Relaxed crystal structures

MgO (Fm-3m), relaxed in PBE:
{"group": "Fm-3m", "cell": {"a": 4.254}, "sites": [["Mg", "4a", 0, 0, 0], ["O", "4b", 0.5, 0.5, 0.5]]}

MgB2 (P6/mmm), relaxed in PBE:
{"group": "P6/mmm", "cell": {"a": 3.074, "c": 3.526}, "sites": [["Mg", "1a", 0, 0, 0], ["B", "2d", "1/3", "2/3", 0.5]]}

Mg2SiO4 (Fd-3m), relaxed in PBE:
{"group": "Fd-3m", "origin": 2, "cell": {"a": 8.15}, "sites": [["Mg", "16d", 0.5, 0.5, 0.5], ["Si", "8a", 0.125, 0.125, 0.125], ["O", "32e", 0.2441, 0.2441, 0.2441]]}

Mg2Si (Fm-3m), relaxed in PBE:
{"group": "Fm-3m", "cell": {"a": 6.365}, "sites": [["Si", "4a", 0, 0, 0], ["Mg", "8c", 0.25, 0.25, 0.25]]}

MgBeB (F-43m), relaxed in PBE:
{"group": "F-43m", "cell": {"a": 5.226}, "sites": [["B", "4a", 0, 0, 0], ["Be", "4c", 0.25, 0.25, 0.25], ["Mg", "4d", 0.75, 0.75, 0.75]]}

MgBeC (F-43m), relaxed in PBE:
{"group": "F-43m", "cell": {"a": 4.941}, "sites": [["C", "4a", 0, 0, 0], ["Be", "4c", 0.25, 0.25, 0.25], ["Mg", "4d", 0.75, 0.75, 0.75]]}

Mg5Be2B12 (R-3m), relaxed in PBE:
{"group": "R-3m", "cell": {"a": 3.071, "c": 63.318}, "sites": [["Mg", "3a", 0, 0, 0], ["Mg", "6c", 0, 0, 0.0555], ["Mg", "6c", 0, 0, 0.11], ["Be", "6c", 0, 0, 0.1556], ["B", "6c", 0, 0, 0.3612], ["B", "6c", 0, 0, 0.3055], ["B", "6c", 0, 0, 0.4169], ["B", "6c", 0, 0, 0.2499], ["B", "6c", 0, 0, 0.4726], ["B", "6c", 0, 0, 0.1911]]}

Mg5Be2B13 (R-3m), relaxed in PBE:
{"group": "R-3m", "cell": {"a": 3.066, "c": 66.05}, "sites": [["Mg", "3a", 0, 0, 0], ["Mg", "6c", 0, 0, 0.0532], ["Mg", "6c", 0, 0, 0.1058], ["Be", "6c", 0, 0, 0.1522], ["B", "6c", 0, 0, 0.3601], ["B", "6c", 0, 0, 0.3067], ["B", "6c", 0, 0, 0.4131], ["B", "6c", 0, 0, 0.2532], ["B", "6c", 0, 0, 0.4699], ["B", "6c", 0, 0, 0.2009], ["B", "3b", 0, 0, 0.5]]}

Mg5Be3B12 (R-3m), relaxed in PBE:
{"group": "R-3m", "cell": {"a": 3.06, "c": 67.78}, "sites": [["Mg", "3a", 0, 0, 0], ["Mg", "6c", 0, 0, 0.052], ["Mg", "6c", 0, 0, 0.1029], ["Be", "6c", 0, 0, 0.146], ["B", "6c", 0, 0, 0.3594], ["B", "6c", 0, 0, 0.3073], ["B", "6c", 0, 0, 0.4113], ["B", "6c", 0, 0, 0.2552], ["B", "6c", 0, 0, 0.466], ["B", "6c", 0, 0, 0.2031], ["Be", "3b", 0, 0, 0.5]]}

Mg5Be2B12 (P6/mmm), relaxed in PBE:
{"group": "P6/mmm", "cell": {"a": 5.302, "c": 7.286}, "sites": [["Mg", "2c", "1/3", "2/3", 0], ["Mg", "1b", 0, 0, 0.5], ["Mg", "2d", "1/3", "2/3", 0.5], ["Be", "2e", 0, 0, 0.1558], ["B", "12n", 0.3367, 0, 0.2516]]}

Mg5B14 (P6/mmm), relaxed in PBE:
{"group": "P6/mmm", "cell": {"a": 5.225, "c": 7.171}, "sites": [["Mg", "2c", "1/3", "2/3", 0], ["Mg", "1b", 0, 0, 0.5], ["Mg", "2d", "1/3", "2/3", 0.5], ["B", "2e", 0, 0, 0.1229], ["B", "12n", 0.3297, 0, 0.2464]]}

Mg5Be2B12 (P2/m), relaxed in PBE:
{"group": "P2/m", "cell": {"a": 9.182, "b": 5.306, "c": 4.746, "beta": 129.91}, "sites": [["Mg", "2m", 0.3372, 0, 0.0312], ["Mg", "1e", 0.5, 0.5, 0], ["Mg", "2n", 0.1655, 0.5, 0.0114], ["Be", "2m", 0.1082, 0, 0.3163], ["B", "4o", 0.1703, 0.3363, 0.5139], ["B", "2l", 0.5, 0.3344, 0.5], ["B", "4o", 0.3387, 0.1689, 0.5144], ["B", "2k", 0, 0.17, 0.5]]}

Mg2TiB4O (R-3m), relaxed in PBE:
{"group": "R-3m", "cell": {"a": 3.035, "c": 28.065}, "sites": [["Ti", "3a", 0, 0, 0], ["O", "3b", 0, 0, 0.5], ["Mg", "6c", 0, 0, 0.1218], ["B", "6c", 0, 0, 0.3897], ["B", "6c", 0, 0, 0.2758]]}

Mg3B5C (P-62m), relaxed in PBE:
{"group": "P-62m", "cell": {"a": 5.221, "c": 3.522}, "sites": [["Mg", "3f", 0.6591, 0, 0], ["C", "1b", 0, 0, 0.5], ["B", "3g", 0.3193, 0, 0.5], ["B", "2d", "1/3", "2/3", 0.5]]}

Mg3BeB5 (P-62m), relaxed in PBE:
{"group": "P-62m", "cell": {"a": 5.494, "c": 3.514}, "sites": [["Mg", "3f", 0.6651, 0, 0], ["Be", "1b", 0, 0, 0.5], ["B", "3g", 0.3521, 0, 0.5], ["B", "2d", "1/3", "2/3", 0.5]]}

Mg5Be2B12 (P6/mmm), relaxed in PBE:
{"group": "P6/mmm", "cell": {"a": 3.047, "c": 22.256}, "sites": [["Mg", "1a", 0, 0, 0], ["Mg", "2e", 0, 0, 0.1586], ["Mg", "2e", 0, 0, 0.3158], ["Be", "2e", 0, 0, 0.4474], ["B", "4h", "1/3", "2/3", 0.0793], ["B", "4h", "1/3", "2/3", 0.2381], ["B", "4h", "1/3", "2/3", 0.402]]}

Mg5Be3B12 (P2/m), relaxed in PBE:
{"group": "P2/m", "cell": {"a": 9.132, "b": 3.106, "c": 6.443, "beta": 91.6}, "sites": [["Be", "2m", 0.1089, 0, 0.11], ["Be", "1b", 0, 0.5, 0], ["Mg", "2n", 0.1718, 0.5, 0.6772], ["Mg", "2m", 0.3486, 0, 0.35], ["Mg", "1e", 0.5, 0.5, 0], ["B", "2m", 0.0599, 0, 0.4019], ["B", "2n", 0.115, 0.5, 0.2903], ["B", "2n", 0.2307, 0.5, 0.064], ["B", "2m", 0.2873, 0, 0.9517], ["B", "2m", 0.3888, 0, 0.7272], ["B", "2n", 0.4444, 0.5, 0.6138]]}
